Relaxed structures: Fm-3m NaBr(100) on R-3m KDyS2(10-14)

2 cells of NaBr(100) on 1 of KDyS2(10-14), with [011] along [1-210]; the film is strained by +3.6% and −3.5% in the plane and +0.1% along its normal. The learned potential PET-MAD placed the film on the substrate, for up to three pairs of terminations. DFT then relaxed up to 6 Å on each side of the interface, with the rest of the substrate held and the rest of the film rigid, and the same atoms of each slab alone.

The interface (14 Br, 7 Dy, 7 K, 14 Na and 14 S atoms), relaxed in r2SCAN+rVV10:
56
Lattice="4.0184 0 0 0 8.6279 0 0 0 51.84" pbc="T T F"
K 0.005 5.969 6.675
S 2.012 8.453 6.669
S 2.011 3.482 7.021
Dy 0 1.564 7.053
S 0.001 1.685 9.699
Dy 2.009 3.602 9.77
K 2.011 7.853 9.771
S 0 5.452 9.949
S 2.009 3.582 12.547
K 0 1.142 12.728
Dy 0 5.456 12.728
S 2.009 7.329 12.909
S 0 5.454 15.481
K 2.009 3.013 15.662
Dy 2.009 7.327 15.662
S 0 0.573 15.843
S 2.009 7.325 18.415
Dy 0 0.571 18.596
K 0 4.885 18.596
S 2.009 2.444 18.776
S 4.015 0.564 21.343
Dy 2.005 2.426 21.548
K 2.006 6.753 21.511
S 4.014 4.3 21.68
S 2.002 2.478 24.326
K 4.011 0.007 24.419
Dy 4.011 4.4 24.379
S 2.001 6.187 24.577
Na 1.995 2.096 27.3
Br 4.005 4.235 27.367
Na 1.995 6.474 27.355
Br 4.003 8.624 27.541
Br 1.987 6.418 30.344
Br 1.987 2.147 30.351
Na 3.996 4.275 30.383
Na 3.995 8.605 30.405
Na 1.985 2.126 33.316
Br 3.994 4.283 33.316
Na 1.985 6.44 33.316
Br 3.994 8.597 33.316
Br 1.985 2.126 36.266
Na 3.994 4.283 36.266
Br 1.985 6.44 36.266
Na 3.994 8.597 36.266
Na 1.985 2.126 39.215
Br 3.994 4.283 39.215
Na 1.985 6.44 39.215
Br 3.994 8.597 39.215
Br 1.986 2.124 42.146
Br 1.986 6.438 42.146
Na 4.004 4.286 42.186
Na 4.004 8.6 42.186
Na 1.99 2.124 45.043
Na 1.99 6.438 45.043
Br 3.997 4.279 45.174
Br 3.997 8.593 45.174

The strained slab of Fm-3m NaBr(100) alone (14 Br and 14 Na atoms), relaxed in r2SCAN+rVV10:
28
Lattice="4.0184 0 0 0 8.6279 0 0 0 32" pbc="T T F"
Br 4.001 4.274 7.094
Br 3.993 8.588 7.096
Na 1.987 2.117 7.225
Na 1.984 6.431 7.232
Br 1.981 2.123 10.115
Na 3.998 4.282 10.067
Br 1.995 6.435 10.118
Na 3.999 8.602 10.076
Na 1.975 2.127 13.048
Br 3.984 4.284 13.048
Na 1.975 6.441 13.048
Br 3.984 8.598 13.048
Br 1.975 2.127 15.997
Na 3.984 4.284 15.997
Br 1.975 6.441 15.997
Na 3.984 8.598 15.997
Na 1.975 2.127 18.947
Br 3.984 4.284 18.947
Na 1.975 6.441 18.947
Br 3.984 8.598 18.947
Br 1.976 2.125 21.878
Na 3.994 4.287 21.917
Br 1.976 6.439 21.878
Na 3.994 8.601 21.917
Na 1.98 2.125 24.775
Na 1.98 6.439 24.775
Br 3.988 4.28 24.906
Br 3.988 8.594 24.906
